Computed properties of In2MoO6 (P-31m)

The formula and the starting structure were drawn at random, so another structure may well be more stable.

The geometry is from PBEsol (VASP, 520 eV cutoff) under symmetry constraints. Single-point runs followed with the hybrid HSE06@PBE (GPAW) and r2SCAN (GPAW). Values from the machine-learned potential PET-OMat-S follow a separate relaxation.

Computing times, on virtual CPUs of a shared server
Method | k-points | One run
PBEsol (VASP) | 5×5×6 | not given
r2SCAN (GPAW) | 5×5×6 | 3.4 min on 4 CPUs
HSE06@PBE (GPAW) | 3×3×3 | 2.2 min on 2 CPUs
PET-OMat-S | n/a | under 1 s on 1 CPU
One run is the wall time to compute the 9-atom cell from scratch, at fixed geometry with those k-points, plus any analysis of its bands, orbitals and charges, which differs between methods.

The HSE06@PBE k-mesh misses a band edge, which was reached by a step of 0.09 eV along the PBEsol bands.

{"space_group": "P-31m (No. 162)", "abc_angstrom": [5.267, 5.267, 4.429], "angles": [90, 90, 120], "sites": [["O", "6k", 0, 0.3041, 0.241], ["Mo", "1a", 0, 0, 0], ["In", "2d", 0.3333, 0.6667, 0.5]]}

In has 6 O at 2.17 Å; Mo has 6 O at 1.92 Å.

At 0 K, PBEsol finds no imaginary vibration at the zone centre.

Band gap (eV): PBEsol gives 2.00, HSE06@PBE gives 3.69, r2SCAN gives 2.31
Formation energy (eV/atom): PBEsol gives −1.718
Volume per atom (Å³): PBEsol gives 11.82, PET-OMat-S gives 12.22
Mean static permittivity: PBEsol gives 41.0
Bulk modulus (GPa): PBEsol gives 196, PET-OMat-S gives 176
Long-wavelength refractive index: PBEsol gives 2.65
Shear modulus (GPa): PBEsol gives 93, PET-OMat-S gives 85
Debye temperature from elasticity (K): PBEsol gives 549, PET-OMat-S gives 527
Highest TO phonon at Γ (cm⁻¹): PBEsol gives 783, PET-OMat-S gives 734

In PBEsol the gap is indirect; the valence edge is mainly O p; the conduction edge is mainly Mo d.